Relaxed surfaces of Mg15Si (P-6m2)

Miller indices refer to the conventional cell with roughly a = 6.4 Å, c = 10.1 Å. A slab's termination, or an adsorbate's site, needn't be the most stable one. Unless it was free, the lattice is the bulk crystal's, which may come from another functional.

A (0001) slab (15 Mg and 1 Si atoms), relaxed in RPBE with the first 8 atoms held:
16
Lattice="6.3826 0 0 -3.1913 5.5275 0 0 0 22.1793" pbc="T T F"
Mg -1.586 2.769 5.842
Mg 1.586 2.769 5.842
Mg 0 5.517 5.842
Si 0 0 6.164
Mg 1.577 0.91 8.415
Mg 4.806 0.91 8.415
Mg 3.191 3.707 8.415
Mg 0 3.685 8.52
Mg 0 0 11.092
Mg 3.191 0.01 11.101
Mg 1.604 2.759 11.101
Mg 4.778 2.759 11.101
Mg 1.587 0.916 13.821
Mg 4.796 0.916 13.821
Mg 0 3.685 13.81
Mg 3.191 3.695 13.821

A (0001) slab with H added as an adsorbate (1 H, 15 Mg and 1 Si atoms), relaxed in RPBE with the first 8 atoms held:
17
Lattice="6.3826 0 0 -3.1913 5.5275 0 0 0 22.1793" pbc="T T F"
Mg 1.587 0.916 5.862
Mg 4.796 0.916 5.862
Mg 0 3.685 5.883
Mg 3.191 3.695 5.862
Mg 0 0 8.587
Mg 3.191 0.016 8.587
Mg 1.61 2.755 8.587
Mg 4.773 2.755 8.587
Mg -0.001 3.685 11.143
Mg 1.582 0.914 11.239
Mg 4.8 0.914 11.239
Mg 3.191 3.701 11.239
Si 6.382 0.001 13.477
Mg -1.59 2.768 13.839
Mg 1.589 2.768 13.839
Mg -0.001 5.52 13.839
H 3.191 1.842 14.69

A (0001) slab with H added as an adsorbate (1 H, 15 Mg and 1 Si atoms), relaxed in RPBE with the first 8 atoms held:
17
Lattice="6.3826 0 0 -3.1913 5.5275 0 0 0 22.1793" pbc="T T F"
Mg 1.587 0.916 5.862
Mg 4.796 0.916 5.862
Mg 0 3.685 5.883
Mg 3.191 3.695 5.862
Mg 0 0 8.587
Mg 3.191 0.016 8.587
Mg 1.61 2.755 8.587
Mg 4.773 2.755 8.587
Mg 0 3.685 11.103
Mg 1.576 0.91 11.25
Mg 4.807 0.91 11.25
Mg 3.191 3.708 11.25
Si 0 0 13.489
Mg 3.191 0.026 13.846
Mg 1.618 2.751 13.846
Mg 4.765 2.751 13.846
H 0 3.685 14.655

A (0001) slab with OH added as an adsorbate (1 H, 15 Mg, 1 O and 1 Si atoms), relaxed in RPBE with the first 8 atoms held:
18
Lattice="6.3826 0 0 -3.1913 5.5275 0 0 0 22.1793" pbc="T T F"
Mg 1.587 0.916 5.862
Mg 4.796 0.916 5.862
Mg 0 3.685 5.883
Mg 3.191 3.695 5.862
Mg 0 0 8.587
Mg 3.191 0.016 8.587
Mg 1.61 2.755 8.587
Mg 4.773 2.755 8.587
Mg 0.001 3.684 11.13
Mg 4.775 0.871 11.264
Mg 1.557 0.953 11.264
Mg 3.241 3.702 11.263
Si 6.378 0 13.458
Mg 2.899 0.032 13.889
Mg 4.9 2.489 13.888
Mg 1.78 2.993 13.886
O 0.006 3.676 14.829
H 0.008 3.677 15.803

A (0001) slab with Mg8 beyond the crystal's formula (38 Mg and 2 Si atoms), relaxed in r2SCAN:
40
Lattice="6.2833 0 0 0 10.883 0 0 0 24.5131" pbc="T T F"
Mg 0 0.006 7.013
Mg 3.142 0.009 6.998
Mg 1.593 2.825 7.068
Mg 4.69 2.825 7.068
Mg 0 5.434 7.14
Mg 1.603 8.062 7.055
Mg 4.681 8.062 7.055
Si 3.142 5.451 7.448
Mg 1.574 0.904 9.63
Mg 4.709 0.904 9.63
Mg 0 9.057 9.642
Mg 0 3.595 9.694
Mg 3.142 3.65 9.669
Mg 1.586 6.337 9.67
Mg 4.697 6.337 9.67
Mg 3.142 9.098 9.651
Mg 0 0.004 12.257
Mg 3.142 0.007 12.257
Mg 1.582 2.712 12.257
Mg 4.702 2.712 12.257
Mg 0 5.438 12.257
Mg 3.142 5.436 12.257
Mg 1.576 8.166 12.257
Mg 4.708 8.166 12.257
Mg 0 3.595 14.819
Mg 3.142 3.65 14.844
Mg 1.586 6.337 14.843
Mg 4.697 6.337 14.843
Mg 1.574 0.904 14.883
Mg 4.709 0.904 14.883
Mg 0 9.057 14.871
Mg 3.142 9.098 14.863
Si 3.142 5.451 17.065
Mg 1.593 2.825 17.445
Mg 4.69 2.825 17.445
Mg 0 5.434 17.373
Mg 0 0.006 17.5
Mg 3.142 0.009 17.515
Mg 1.603 8.062 17.458
Mg 4.681 8.062 17.458

A (0001) slab with Mg4 beyond the crystal's formula (19 Mg and 1 Si atoms), relaxed in r2SCAN:
20
Lattice="6.2833 0 0 -3.1417 5.4415 0 0 0 24.5131" pbc="T T F"
Mg 0 0 7.119
Mg 3.142 0.005 7.105
Mg 1.575 2.718 7.105
Mg 4.708 2.718 7.105
Mg 0 3.628 9.671
Mg 1.552 0.896 9.775
Mg 4.732 0.896 9.775
Mg 3.142 3.65 9.775
Si 0 0 12.257
Mg -1.551 2.732 12.257
Mg 1.551 2.732 12.257
Mg 0 5.418 12.257
Mg 1.552 0.896 14.738
Mg 4.732 0.896 14.738
Mg 3.142 3.65 14.738
Mg 0 3.628 14.842
Mg 0 0 17.395
Mg 3.142 0.005 17.408
Mg 1.575 2.718 17.408
Mg 4.708 2.718 17.408

A (0001) slab with Mg12 beyond the crystal's formula (27 Mg and 1 Si atoms), relaxed in r2SCAN:
28
Lattice="6.2833 0 0 -3.1417 5.4415 0 0 0 29.7689" pbc="T T F"
Mg 1.562 0.902 7.21
Mg 4.721 0.902 7.21
Mg 0 3.628 7.205
Mg 3.142 3.638 7.21
Mg 0 0 9.842
Mg 3.142 0.009 9.811
Mg 1.578 2.716 9.811
Mg 4.705 2.716 9.811
Mg 0 3.628 12.327
Mg 1.554 0.897 12.434
Mg 4.729 0.897 12.434
Mg 3.142 3.647 12.434
Si 0 0 14.884
Mg -1.547 2.735 14.884
Mg 1.547 2.735 14.884
Mg 0 5.414 14.884
Mg 1.554 0.897 17.335
Mg 4.729 0.897 17.335
Mg 3.142 3.647 17.335
Mg 0 3.628 17.442
Mg 0 0 19.927
Mg 3.142 0.009 19.958
Mg 1.578 2.716 19.958
Mg 4.705 2.716 19.958
Mg 1.562 0.902 22.559
Mg 4.721 0.902 22.559
Mg 0 3.628 22.564
Mg 3.142 3.638 22.559

A (0001) slab with Mg11Si beyond the crystal's formula (26 Mg and 2 Si atoms), relaxed in r2SCAN:
28
Lattice="6.2833 0 0 -3.1417 5.4415 0 0 0 29.6539" pbc="T T F"
Mg 0 3.628 7.123
Mg 1.533 0.885 7.298
Mg 4.75 0.885 7.298
Mg 3.142 3.671 7.298
Si 0 0 9.824
Mg -1.543 2.737 9.755
Mg 1.543 2.737 9.755
Mg 0 5.41 9.755
Mg 1.557 0.899 12.222
Mg 4.726 0.899 12.222
Mg 3.142 3.644 12.222
Mg 0 3.628 12.319
Mg 0 0 14.827
Mg 3.142 0.022 14.827
Mg 1.59 2.71 14.827
Mg 4.694 2.71 14.827
Mg 0 3.628 17.335
Mg 1.557 0.899 17.432
Mg 4.726 0.899 17.432
Mg 3.142 3.644 17.432
Si 0 0 19.83
Mg -1.543 2.737 19.899
Mg 1.543 2.737 19.899
Mg 0 5.41 19.899
Mg 1.533 0.885 22.356
Mg 4.75 0.885 22.356
Mg 3.142 3.671 22.356
Mg 0 3.628 22.53

A (0001) slab with Mg6 beyond the crystal's formula (36 Mg and 2 Si atoms), relaxed in r2SCAN:
38
Lattice="6.2833 0 0 0 10.883 0 0 0 24.5131" pbc="T T F"
Mg 1.512 2.532 6.999
Mg 4.772 2.532 6.999
Mg 0 5.428 7.049
Mg 1.518 8.317 7.09
Mg 4.765 8.317 7.09
Mg 3.142 10.872 7.096
Si 0 10.869 7.487
Mg 3.142 3.652 9.516
Mg 0 3.673 9.616
Mg 1.569 6.375 9.624
Mg 4.714 6.375 9.624
Mg 1.558 0.891 9.677
Mg 4.726 0.891 9.677
Mg 3.142 9.039 9.716
Mg 0 9.102 9.728
Mg 1.574 2.726 12.206
Mg 4.709 2.726 12.206
Mg 3.142 5.446 12.186
Mg 0 0.005 12.327
Mg 3.142 0.005 12.262
Mg 0 5.446 12.251
Mg 1.568 8.168 12.307
Mg 4.716 8.168 12.307
Mg 0 3.598 14.797
Mg 3.142 3.661 14.785
Mg 1.584 6.333 14.836
Mg 4.699 6.333 14.836
Mg 1.573 0.933 14.889
Mg 4.711 0.933 14.889
Mg 3.142 9.115 14.897
Mg 0 9.094 14.997
Si 3.142 5.427 17.026
Mg 1.624 2.876 17.424
Mg 4.66 2.876 17.424
Mg 0 5.431 17.417
Mg 1.63 7.974 17.514
Mg 4.653 7.974 17.514
Mg 3.142 10.869 17.465
